Relaxed structures: P6/mmm NbB2(10-11) on P6/mmm TiB2(10-11)

1 cell of NbB2(10-11) on 1 of TiB2(10-11), with [1-210] along [1-210]; the film is strained by −2.3% and −2.8% in the plane and +1.0% along its normal. The learned potential PET-MAD placed the film on the substrate, for up to three pairs of terminations. DFT then relaxed up to 6 Å on each side of the interface, with the rest of the substrate held and the rest of the film rigid, and the same atoms of each slab alone.

The interface (24 B, 6 Nb and 6 Ti atoms), relaxed in r2SCAN+rVV10:
36
Lattice="3.0264 0 0 -1.5132 4.151 0 0 0 38.4" pbc="T T F"
B 0.002 1.766 7.578
Ti 1.514 0.076 7.881
B 1.515 2.393 8.041
B 1.514 3.48 9.519
Ti 0 1.687 9.884
B 0 4.04 10.19
B 1.513 0.982 11.563
Ti 1.513 3.337 11.886
B 0 1.538 12.225
B 0 2.641 13.58
Ti 1.513 0.838 13.922
B 1.512 3.196 14.253
B -0.002 0.149 15.609
Ti -0.003 2.499 15.954
B 1.511 0.7 16.281
B 1.51 1.812 17.628
Ti 3.022 0 17.995
B -0.002 2.376 18.291
B -0.006 3.475 19.668
Nb 1.509 1.658 20.058
B 1.507 4.014 20.375
B -0.002 0.946 21.795
Nb -0.006 3.293 22.149
B 1.511 1.491 22.505
B 1.518 2.581 23.9
Nb 0.003 0.774 24.263
B 0.005 3.122 24.617
B 1.518 0.068 26.022
Nb 1.518 2.412 26.369
B 0.004 0.605 26.725
B 0.004 1.717 28.127
Nb 0.005 4.064 28.466
B 1.518 2.281 28.82
Nb 0.005 1.566 30.477
B 1.518 3.36 30.474
B 0.005 3.974 30.893

The strained slab of P6/mmm NbB2(10-11) alone (12 B and 6 Nb atoms), relaxed in r2SCAN+rVV10:
18
Lattice="3.0264 0 0 -1.5132 4.151 0 0 0 25.6" pbc="T T F"
B -0.007 3.355 7.224
Nb 1.507 1.592 7.644
B 1.508 3.958 7.596
B -0.007 0.88 9.288
Nb -0.007 3.25 9.651
B 1.506 1.449 9.98
B 1.51 2.564 11.38
Nb -0.006 0.764 11.761
B -0.002 3.108 12.099
B 1.511 0.054 13.503
Nb 1.511 2.397 13.85
B -0.003 0.591 14.207
B -0.003 1.703 15.608
Nb -0.003 4.05 15.947
B 1.51 2.267 16.302
Nb -0.002 1.552 17.958
B 1.511 3.346 17.956
B -0.002 3.96 18.375
